Relaxed crystal structures

Li2C5O5·2H2O (C2/c), relaxed in r2SCAN+rVV10:
{"group": "C2/c", "cell": {"a": 14.863, "b": 7.564, "c": 6.38, "beta": 105.79}, "sites": [["Li", "8f", 0.112, 0.0584, 0.3128], ["H", "8f", 0.1983, 0.1389, 0.6865], ["H", "8f", 0.2435, 0.0388, 0.1328], ["C", "4e", 0, 0.7395, 0.25], ["C", "8f", 0.0513, 0.441, 0.275], ["C", "8f", 0.0827, 0.374, 0.791], ["O", "4e", 0, 0.9056, 0.25], ["O", "8f", 0.1024, 0.3091, 0.2988], ["O", "8f", 0.1654, 0.3239, 0.8317], ["O", "8f", 0.1835, 0.0242, 0.6151]]}

Li3BiMg2O6 (C2/m), relaxed in r2SCAN+rVV10:
{"group": "C2/m", "cell": {"a": 5.271, "b": 9.145, "c": 5.192, "beta": 109.51}, "sites": [["Bi", "2a", 0, 0, 0], ["Mg", "4g", 0, 0.3336, 0], ["Li", "2d", 0, 0.5, 0.5], ["Li", "4h", 0, 0.1759, 0.5], ["O", "4i", 0.7444, 0, 0.2335], ["O", "8j", 0.2439, 0.1666, 0.2357]]}

Li3BiZn2O6 (C2/m), relaxed in r2SCAN+rVV10:
{"group": "C2/m", "cell": {"a": 5.3, "b": 9.185, "c": 5.195, "beta": 109.62}, "sites": [["Bi", "2a", 0, 0, 0], ["Zn", "4g", 0, 0.3338, 0], ["Li", "2d", 0, 0.5, 0.5], ["Li", "4h", 0, 0.1788, 0.5], ["O", "4i", 0.7488, 0, 0.2365], ["O", "8j", 0.2432, 0.1648, 0.2408]]}

Li2PbTeO6 (R3), relaxed in r2SCAN+rVV10:
{"group": "R3", "cell": {"a": 5.335, "c": 13.985}, "sites": [["Te", "3a", 0, 0, 0.163], ["Pb", "3a", 0, 0, 0.8617], ["Li", "3a", 0, 0, 0.374], ["Li", "3a", 0, 0, 0.6425], ["O", "9b", 0.2781, -0.0138, 0.2522], ["O", "9b", 0.6575, 0.955, 0.7596]]}

Li3CuO3 (P42/mnm), relaxed in r2SCAN+rVV10:
{"group": "P4_2/mnm", "cell": {"a": 8.665, "c": 3.601}, "sites": [["Cu", "4f", 0.1133, 0.1133, 0], ["O", "4g", 0.0946, 0.9054, 0], ["O", "8i", 0.3293, 0.0991, 0], ["Li", "8i", 0.3008, 0.8768, 0], ["Li", "4d", 0, 0.5, 0.25]]}

LiBiMgO4 (P4122), relaxed in r2SCAN+rVV10:
{"group": "P4_122", "cell": {"a": 6.184, "c": 8.701}, "sites": [["Li", "4a", 0, 0.1957, 0], ["Bi", "4b", 0.5, 0.2177, 0], ["Mg", "4c", 0.2556, 0.2556, 0.375], ["O", "8d", 0.9962, 0.2525, 0.2469], ["O", "8d", 0.5207, 0.2628, 0.242]]}

Li3BiO4 (P42/mnm), relaxed in r2SCAN+rVV10:
{"group": "P4_2/mnm", "cell": {"a": 8.663, "c": 4.226}, "sites": [["Bi", "4f", 0.1343, 0.1343, 0], ["Li", "4f", 0.3694, 0.3694, 0], ["Li", "8i", 0.3965, 0.888, 0], ["O", "4g", 0.113, 0.887, 0], ["O", "4g", 0.3759, 0.6241, 0], ["O", "8i", 0.3684, 0.1216, 0]]}

Li3BiZn2O6 (Fddd), relaxed in r2SCAN+rVV10:
{"group": "Fddd", "origin": 2, "cell": {"a": 6.027, "b": 8.67, "c": 18.239}, "sites": [["Bi", "8a", 0.125, 0.125, 0.125], ["Zn", "16g", 0.125, 0.125, 0.2935], ["Li", "16g", 0.125, 0.125, 0.4649], ["Li", "8b", 0.125, 0.125, 0.625], ["O", "16f", 0.125, 0.3662, 0.125], ["O", "32h", 0.3692, 0.1189, 0.2074]]}

Li3BiZn2O6 (P3112), relaxed in r2SCAN+rVV10:
{"group": "P3_112", "cell": {"a": 5.301, "c": 14.68}, "sites": [["Bi", "3a", 0.1094, 0.8906, "1/3"], ["Zn", "3a", 0.4434, 0.5566, "1/3"], ["Zn", "3a", 0.7772, 0.2228, "1/3"], ["Li", "3b", 0.1241, 0.8759, "5/6"], ["Li", "3b", 0.4454, 0.5546, "5/6"], ["Li", "3b", 0.7666, 0.2334, "5/6"], ["O", "6c", 0.1112, 0.2208, 0.4122], ["O", "6c", 0.438, 0.89, 0.4136], ["O", "6c", 0.7815, 0.5604, 0.4136]]}
